Relaxed structures: Pnma PrScO3(001) on I-42d CuInSe2(110)

2 cells of PrScO3(001) on 2 of CuInSe2(110), with [010] along [1-10]; the film is strained by +1.8% and +0.0% in the plane and −0.4% along its normal. The learned potential PET-MAD placed the film on the substrate, for up to three pairs of terminations. DFT then relaxed up to 6 Å on each side of the interface, with the rest of the substrate held and the rest of the film rigid, and the same atoms of each slab alone.

The interface (22 Cu, 22 In, 84 O, 28 Pr, 28 Sc and 44 Se atoms), relaxed in r2SCAN+rVV10:
228
Lattice="4.7131 6.689 0 -9.4933 6.689 0 0 0 53.76" pbc="T T F"
Se -6.941 7.616 6.516
Se 0.162 7.616 6.516
Se -2.388 4.078 6.683
Se -4.778 10.767 6.683
In -9.012 6.515 7.387
In -1.908 6.515 7.387
Cu -6.826 9.763 7.404
Cu 0.277 9.763 7.404
Cu -6.184 6.815 8.625
Cu 0.919 6.815 8.625
Se -5.91 4.343 8.728
Se 1.193 4.343 8.728
In -1.187 3.265 8.83
In -3.577 9.954 8.83
Se -3.761 7.378 8.96
Se 3.342 7.378 8.96
Se -7.209 7.451 10.729
Se -0.106 7.451 10.729
Cu -2.399 6.683 10.836
Cu 4.705 6.683 10.836
In -4.744 3.377 10.852
In 2.359 3.377 10.852
Se -2.302 4.273 10.986
Se -4.692 10.962 10.986
Se -1.115 0.937 12.777
Se -3.506 7.626 12.777
Cu -1.195 3.345 12.9
In -5.942 6.689 12.9
In 1.161 6.689 12.9
Cu -3.585 10.034 12.9
Se 1.099 4.08 13.024
Se -1.291 10.769 13.024
Se -2.453 4.08 14.822
Se -4.843 10.769 14.822
In 0 0 14.946
Cu -4.747 3.344 14.946
Cu 2.357 3.344 14.946
In -2.39 6.689 14.946
Se -7.057 7.626 15.07
Se 0.046 7.626 15.07
Se -5.862 4.282 16.868
Se 1.241 4.282 16.868
In -1.195 3.345 16.992
Cu -5.942 6.689 16.992
Cu 1.161 6.689 16.992
In -3.585 10.034 16.992
Se -3.648 7.424 17.115
Se 3.455 7.424 17.115
Se -7.199 7.424 18.914
Se -0.096 7.424 18.914
Cu 0 0 19.037
In -4.747 3.344 19.037
In 2.357 3.344 19.037
Cu -2.39 6.689 19.037
Se -2.31 4.282 19.161
Se -4.701 10.971 19.161
Se -1.115 0.937 20.959
Se -3.506 7.626 20.959
Cu -1.195 3.345 21.083
In -5.942 6.689 21.083
In 1.161 6.689 21.083
Cu -3.585 10.034 21.083
Se 1.099 4.08 21.207
Se -1.291 10.769 21.207
Se -2.475 4.081 22.959
Se -4.894 10.747 22.966
In -9.445 6.662 23.104
Cu -0.022 9.99 23.105
Cu 2.291 3.399 23.188
In -2.404 6.683 23.157
Se 0.041 7.611 23.25
Se -7.049 7.68 23.237
Se -5.89 4.315 24.945
In -3.527 9.957 25.032
In -1.234 3.28 25.09
Se 1.148 4.397 25.079
Cu -5.883 6.701 25.087
Cu 1.125 6.805 25.236
Se 3.466 7.378 25.266
Se -3.592 7.38 25.403
Cu 0.11 1.329 27.042
In -7.065 9.883 26.969
Se -2.472 4.187 27.148
Se -7.058 7.312 27.126
Se -4.719 10.916 27.134
Se 0.011 7.623 27.167
Cu -2.143 6.563 27.271
In -0.539 10.226 27.342
O -0.298 2.328 28.642
O -5.153 5.273 28.579
O -2.209 9.59 28.613
O 2.206 6.065 28.814
O 2.225 3.359 29.102
Pr -4.559 8.235 29.133
Pr 0.171 4.826 29.19
O -2.707 6.818 29.276
Pr 2.313 8.273 29.402
Pr -2.546 11.698 29.594
Sc -3.508 4.901 29.717
Sc -8.245 8.239 29.703
Sc -1.161 8.209 29.717
Sc -5.953 11.645 29.696
O 0.397 9.632 30.057
O -4.473 13.091 30.078
O -1.684 4.243 30.621
O -6.394 7.506 30.555
O -4.565 10.118 30.553
O 0.02 6.714 30.661
O 0.69 2.341 31.411
O -4.107 5.592 31.447
O 2.697 5.14 31.471
O -2.031 8.56 31.453
O 2.663 8.043 31.727
O -2.112 11.42 31.819
Sc -1.025 3.156 32.314
Pr -1.964 6.3 32.288
Sc -5.748 6.497 32.338
Sc 1.314 6.475 32.332
Pr -6.698 9.643 32.331
Sc -3.416 9.813 32.355
Pr 4.603 6.677 32.501
Pr -0.114 10.002 32.468
O -0.025 4.932 32.937
O -4.753 8.274 32.912
O -2.657 3.734 33.525
O -7.402 7.113 33.514
O 0.215 7.827 33.524
O -4.558 11.164 33.517
O -0.315 2.074 33.998
O -5.062 5.419 33.998
O 2.568 6.206 34.014
O -2.178 9.551 34.014
O -2.41 6.619 34.578
O -7.156 9.963 34.578
Pr 2.289 8.326 35.07
Pr -2.457 11.67 35.07
Sc -3.435 4.831 35.161
Sc -8.182 8.176 35.161
Sc -1.078 8.178 35.16
Sc -5.824 11.522 35.16
Pr 0.304 4.682 35.256
Pr -4.442 8.027 35.256
O 0.256 9.737 35.744
O -4.491 13.081 35.744
O -1.807 4.247 36.327
O 0.026 6.804 36.311
O -6.554 7.592 36.327
O -4.72 10.149 36.311
O 0.564 2.576 36.786
O 2.399 5.135 36.804
O -4.183 5.92 36.786
O -2.347 8.479 36.804
O 2.627 8.066 37.372
O -2.12 11.41 37.372
Pr -2.072 6.355 37.863
Pr -6.818 9.7 37.863
Sc -1.061 3.159 37.954
Sc -5.808 6.504 37.954
Sc 1.296 6.506 37.955
Pr 4.66 6.653 38.045
Sc -3.451 9.851 37.955
Pr -0.087 9.997 38.045
O -0.037 4.947 38.539
O -4.784 8.292 38.539
O -2.689 3.747 39.117
O -7.436 7.091 39.117
O 0.189 7.876 39.102
O -4.557 11.221 39.102
O -0.315 2.074 39.585
O -5.062 5.419 39.585
O 2.568 6.206 39.601
O -2.178 9.551 39.601
O -2.41 6.619 40.165
O -7.156 9.963 40.165
Sc -3.435 4.831 40.748
Sc -8.182 8.176 40.748
Sc -1.078 8.178 40.748
Pr 2.289 8.326 40.657
Sc -5.824 11.522 40.748
Pr -2.457 11.67 40.657
Pr 0.304 4.682 40.843
Pr -4.442 8.027 40.843
O 0.256 9.737 41.331
O -4.491 13.081 41.331
O -1.807 4.247 41.914
O 0.026 6.804 41.899
O -6.554 7.592 41.914
O -4.72 10.149 41.899
O 0.567 2.582 42.377
O 2.396 5.151 42.386
O -4.18 5.926 42.377
O -2.351 8.495 42.386
O 2.619 8.069 43.014
O -2.128 11.413 43.014
Pr -2.054 6.356 43.474
Pr -6.8 9.7 43.474
Sc -1.065 3.15 43.57
Sc -5.812 6.495 43.57
Sc 1.3 6.5 43.562
Sc -3.447 9.844 43.562
Pr 4.593 6.679 43.663
Pr -0.154 10.023 43.663
O -0.078 4.962 44.124
O -4.825 8.306 44.124
O -2.722 3.952 44.569
O -7.469 7.296 44.569
O -0.017 7.791 44.56
O -4.763 11.136 44.56
O -0.331 2.127 45.241
O -5.077 5.471 45.241
O 2.511 6.157 45.238
O -2.236 9.501 45.238
O 2.257 3.317 46.148
O -2.489 6.662 46.148
Sc -3.317 4.702 46.298
Sc -8.064 8.046 46.298
Sc -0.922 8.101 46.292
Sc -5.669 11.445 46.292
Pr 0.208 4.759 46.416
Pr -4.539 8.103 46.416
Pr 2.295 8.293 46.48
Pr -2.451 11.637 46.48
O 0.247 9.738 46.681
O -4.5 13.083 46.681
O -1.732 3.799 47.212
O 0.462 6.913 47.207
O -6.479 7.144 47.212
O -4.285 10.258 47.207

The strained slab of Pnma PrScO3(001) alone (84 O, 28 Pr and 28 Sc atoms), relaxed in r2SCAN+rVV10:
140
Lattice="4.7131 6.689 0 -9.4933 6.689 0 0 0 32" pbc="T T F"
O -0.384 2.497 6.795
O -5.13 5.841 6.795
O 2.157 6.1 6.797
O -2.59 9.444 6.797
O -2.392 6.61 7.326
O -7.138 9.955 7.326
Pr 0.363 4.669 7.621
Pr -4.383 8.014 7.621
Pr 2.361 8.264 7.585
Pr -2.386 11.609 7.585
Sc -3.542 4.957 7.684
Sc -1.222 8.248 7.689
Sc -8.288 8.302 7.684
Sc -5.969 11.592 7.689
O 0.353 9.681 7.913
O -4.394 13.025 7.913
O -1.789 4.196 8.753
O 0.084 6.853 8.754
O -6.536 7.54 8.753
O -4.662 10.198 8.754
O 0.626 2.405 9.407
O 2.588 5.185 9.416
O -4.121 5.75 9.407
O -2.159 8.53 9.416
O 2.693 8.032 9.836
O -2.053 11.376 9.836
Pr -1.963 6.306 10.285
Pr -6.709 9.651 10.285
Sc -1.05 3.16 10.41
Sc -5.797 6.504 10.41
Sc 1.306 6.508 10.42
Sc -3.441 9.853 10.42
Pr 4.64 6.659 10.498
Pr -0.107 10.003 10.498
O -0.023 4.939 10.957
O -4.769 8.283 10.957
O -2.688 3.72 11.579
O -7.435 7.064 11.579
O 0.217 7.866 11.572
O -4.529 11.211 11.572
O -0.306 2.067 12.042
O -5.052 5.412 12.042
O 2.578 6.199 12.058
O -2.169 9.544 12.058
O -2.4 6.612 12.622
O -7.147 9.957 12.622
Pr 2.299 8.319 13.114
Pr -2.448 11.664 13.114
Sc -3.425 4.824 13.205
Sc -8.172 8.169 13.205
Sc -1.068 8.171 13.205
Sc -5.815 11.516 13.205
Pr 0.314 4.675 13.3
Pr -4.433 8.02 13.3
O 0.265 9.73 13.788
O -4.481 13.074 13.788
O -1.797 4.241 14.371
O 0.036 6.798 14.356
O -6.544 7.585 14.371
O -4.711 10.142 14.356
O 0.573 2.569 14.831
O 2.409 5.128 14.849
O -4.173 5.914 14.831
O -2.338 8.472 14.849
O 2.636 8.059 15.416
O -2.11 11.403 15.416
Pr -2.062 6.349 15.907
Pr -6.809 9.693 15.907
Sc -1.052 3.153 15.999
Sc -5.798 6.497 15.999
Sc 1.306 6.499 16
Sc -3.441 9.844 16
Pr 4.669 6.646 16.09
Pr -0.078 9.991 16.09
O -0.027 4.94 16.583
O -4.774 8.285 16.583
O 0.199 7.869 17.146
O -4.548 11.214 17.146
O -2.68 3.74 17.162
O -7.426 7.085 17.162
O -0.306 2.067 17.63
O -5.052 5.412 17.63
O 2.578 6.199 17.645
O -2.169 9.544 17.645
O -2.4 6.612 18.21
O -7.147 9.957 18.21
Pr 2.299 8.319 18.702
Pr -2.448 11.664 18.702
Sc -3.425 4.824 18.793
Sc -8.172 8.169 18.793
Sc -1.068 8.171 18.793
Sc -5.815 11.516 18.793
Pr 0.314 4.675 18.888
Pr -4.433 8.02 18.888
O 0.265 9.73 19.376
O -4.481 13.074 19.376
O 0.036 6.798 19.943
O -4.711 10.142 19.943
O -1.797 4.241 19.959
O -6.544 7.585 19.959
O 0.577 2.575 20.422
O 2.405 5.144 20.431
O -4.17 5.919 20.422
O -2.341 8.488 20.431
O 2.628 8.062 21.058
O -2.118 11.406 21.058
Pr -2.044 6.349 21.519
Pr -6.791 9.693 21.519
Sc -1.056 3.144 21.614
Sc -5.802 6.488 21.614
Sc 1.309 6.493 21.606
Sc -3.437 9.837 21.606
Pr 4.602 6.672 21.707
Pr -0.144 10.017 21.707
O -0.068 4.955 22.169
O -4.815 8.3 22.169
O -2.712 3.945 22.613
O -7.459 7.29 22.613
O -0.007 7.785 22.605
O -4.754 11.129 22.605
O -0.321 2.12 23.285
O -5.068 5.464 23.285
O 2.521 6.15 23.282
O -2.226 9.495 23.282
O 2.267 3.311 24.192
O -2.479 6.655 24.192
Sc -3.308 4.695 24.342
Sc -8.054 8.04 24.342
Sc -0.912 8.094 24.337
Sc -5.659 11.438 24.337
Pr 0.217 4.752 24.46
Pr -4.529 8.097 24.46
Pr 2.305 8.286 24.525
Pr -2.442 11.63 24.525
O 0.256 9.732 24.725
O -4.49 13.076 24.725
O -1.723 3.792 25.257
O 0.471 6.906 25.252
O -6.469 7.137 25.257
O -4.275 10.251 25.252
